Relaxed structures from a DFT study of CHCHCCH adsorbed on Mo(110)

They can include metastable forms and reference structures, such as a clean host or a free molecule. Learned potentials proposed many of the starting structures, and made any amorphous part.

A slab (C4H3Mo64), relaxed in rev-vdW-DF2 with the first 32 atoms held:
71
Lattice="10.9074 0 0 -3.6358 10.2836 0 0 0 22.5" pbc="T T F"
Mo 0 0 6
Mo 2.727 0 6
Mo 5.454 0 6
Mo 8.181 0 6
Mo -0.909 2.571 6
Mo 1.818 2.571 6
Mo 4.545 2.571 6
Mo 7.272 2.571 6
Mo -1.818 5.142 6
Mo 0.909 5.142 6
Mo 3.636 5.142 6
Mo 6.363 5.142 6
Mo -2.727 7.713 6
Mo 0 7.713 6
Mo 2.727 7.713 6
Mo 5.454 7.713 6
Mo 0.909 1.285 8.226
Mo 3.636 1.285 8.226
Mo 6.363 1.285 8.226
Mo 9.089 1.285 8.226
Mo 0 3.856 8.226
Mo 2.727 3.856 8.226
Mo 5.454 3.856 8.226
Mo 8.181 3.856 8.226
Mo -0.909 6.427 8.226
Mo 1.818 6.427 8.226
Mo 4.545 6.427 8.226
Mo 7.272 6.427 8.226
Mo -1.818 8.998 8.226
Mo 0.909 8.998 8.226
Mo 3.636 8.998 8.226
Mo 6.363 8.998 8.226
Mo -0.892 2.599 10.436
Mo 1.822 2.574 10.45
Mo -1.796 5.147 10.442
Mo -0.915 10.278 10.447
Mo 1.806 10.26 10.447
Mo -0.002 0.005 10.47
Mo 8.17 -0.001 10.491
Mo 4.537 2.577 10.457
Mo 7.291 2.565 10.493
Mo 3.634 5.148 10.457
Mo 6.38 5.13 10.477
Mo 0.92 5.15 10.463
Mo -2.724 7.702 10.455
Mo -0.003 7.705 10.463
Mo 2.718 7.707 10.459
Mo 5.442 7.717 10.484
Mo 0.954 1.264 12.61
Mo 3.587 1.288 12.605
Mo 6.218 1.258 12.639
Mo 5.401 3.835 12.641
Mo 0.002 3.85 12.579
Mo 2.73 3.851 12.599
Mo -0.928 6.388 12.588
Mo 4.57 6.419 12.596
Mo 7.26 6.404 12.606
Mo 1.847 6.471 12.597
Mo -1.827 8.983 12.603
Mo 0.911 8.99 12.588
Mo 9.2 1.317 12.668
Mo 8.155 3.82 12.703
Mo 6.404 8.947 12.651
Mo 3.647 9.085 12.724
C 7.751 0.591 14.067
C 6.742 2.933 14.139
C 5.173 9.898 14.176
C 7.807 1.979 14.543
H 6.229 3.42 14.991
H 5.641 9.732 15.162
H 8.352 2.178 15.479

A slab (C4H3Mo64), relaxed in rev-vdW-DF2 with the first 32 atoms held:
71
Lattice="10.9074 0 0 -3.6358 10.2836 0 0 0 22.5" pbc="T T F"
Mo 0 0 6
Mo 2.727 0 6
Mo 5.454 0 6
Mo 8.181 0 6
Mo -0.909 2.571 6
Mo 1.818 2.571 6
Mo 4.545 2.571 6
Mo 7.272 2.571 6
Mo -1.818 5.142 6
Mo 0.909 5.142 6
Mo 3.636 5.142 6
Mo 6.363 5.142 6
Mo -2.727 7.713 6
Mo 0 7.713 6
Mo 2.727 7.713 6
Mo 5.454 7.713 6
Mo 0.909 1.285 8.226
Mo 3.636 1.285 8.226
Mo 6.363 1.285 8.226
Mo 9.089 1.285 8.226
Mo 0 3.856 8.226
Mo 2.727 3.856 8.226
Mo 5.454 3.856 8.226
Mo 8.181 3.856 8.226
Mo -0.909 6.427 8.226
Mo 1.818 6.427 8.226
Mo 4.545 6.427 8.226
Mo 7.272 6.427 8.226
Mo -1.818 8.998 8.226
Mo 0.909 8.998 8.226
Mo 3.636 8.998 8.226
Mo 6.363 8.998 8.226
Mo 5.469 0.042 10.432
Mo 4.567 2.587 10.436
Mo 8.172 7.684 10.44
Mo 2.748 0.006 10.472
Mo 8.186 0.001 10.458
Mo -0.907 2.572 10.459
Mo 1.837 2.561 10.482
Mo 7.279 2.58 10.463
Mo 0.9 5.145 10.48
Mo 3.634 5.136 10.463
Mo 6.364 5.144 10.469
Mo 9.078 5.13 10.455
Mo -0.015 7.708 10.473
Mo 2.726 7.714 10.468
Mo 5.453 7.71 10.456
Mo -3.628 10.282 10.465
Mo 0.826 1.324 12.642
Mo 6.327 1.276 12.586
Mo 9.086 1.287 12.605
Mo 2.715 3.835 12.605
Mo 5.443 3.818 12.596
Mo 0.013 3.855 12.618
Mo 8.198 3.883 12.594
Mo 4.52 6.419 12.599
Mo 7.276 6.435 12.591
Mo -1.883 9.01 12.649
Mo 1.021 8.987 12.595
Mo 3.688 8.98 12.612
Mo 6.339 8.991 12.605
Mo 3.609 1.242 12.716
Mo -0.901 6.429 12.68
Mo 1.825 6.396 12.678
C -0.406 8.398 14.112
C 2.261 0.352 14.197
C 0.568 7.37 14.204
H 1.474 0.963 14.732
C -1.248 9.326 14.807
H 1.009 7.141 15.189
H -1.845 9.044 15.683

A slab (C4H3Mo64), relaxed in rev-vdW-DF2 with the first 32 atoms held:
71
Lattice="10.9074 0 0 -3.6358 10.2836 0 0 0 22.5" pbc="T T F"
Mo 0 0 6
Mo 2.727 0 6
Mo 5.454 0 6
Mo 8.181 0 6
Mo -0.909 2.571 6
Mo 1.818 2.571 6
Mo 4.545 2.571 6
Mo 7.272 2.571 6
Mo -1.818 5.142 6
Mo 0.909 5.142 6
Mo 3.636 5.142 6
Mo 6.363 5.142 6
Mo -2.727 7.713 6
Mo 0 7.713 6
Mo 2.727 7.713 6
Mo 5.454 7.713 6
Mo 0.909 1.285 8.226
Mo 3.636 1.285 8.226
Mo 6.363 1.285 8.226
Mo 9.089 1.285 8.226
Mo 0 3.856 8.226
Mo 2.727 3.856 8.226
Mo 5.454 3.856 8.226
Mo 8.181 3.856 8.226
Mo -0.909 6.427 8.226
Mo 1.818 6.427 8.226
Mo 4.545 6.427 8.226
Mo 7.272 6.427 8.226
Mo -1.818 8.998 8.226
Mo 0.909 8.998 8.226
Mo 3.636 8.998 8.226
Mo 6.363 8.998 8.226
Mo 8.193 0.023 10.443
Mo 0.901 5.129 10.445
Mo -2.726 7.711 10.447
Mo -0.014 7.711 10.441
Mo 5.489 7.709 10.427
Mo 0.009 0.011 10.455
Mo 2.718 0.01 10.455
Mo -0.907 2.575 10.471
Mo 1.825 2.579 10.465
Mo 4.547 2.571 10.479
Mo 7.265 2.578 10.46
Mo 6.358 5.142 10.47
Mo 9.086 5.139 10.46
Mo 3.629 5.151 10.493
Mo 2.742 7.708 10.468
Mo 1.826 10.282 10.493
Mo 0.914 1.3 12.613
Mo 9.099 1.271 12.579
Mo 3.559 1.361 12.622
Mo 5.494 3.777 12.617
Mo 8.159 3.808 12.608
Mo -0.008 3.884 12.587
Mo 2.733 3.903 12.648
Mo -0.913 6.436 12.587
Mo 7.269 6.415 12.613
Mo 3.784 8.928 12.599
Mo -1.821 9.01 12.612
Mo 6.375 8.964 12.601
Mo 6.308 1.169 12.696
Mo 4.624 6.342 12.718
Mo 1.772 6.523 12.657
Mo 0.767 9.089 12.656
C 2.384 8.198 14.042
C 2.331 9.637 14.138
C 3.207 5.91 14.314
C 2.386 6.976 14.814
H 3.16 4.987 14.93
H 2.388 10.116 15.127
H 1.736 6.854 15.691
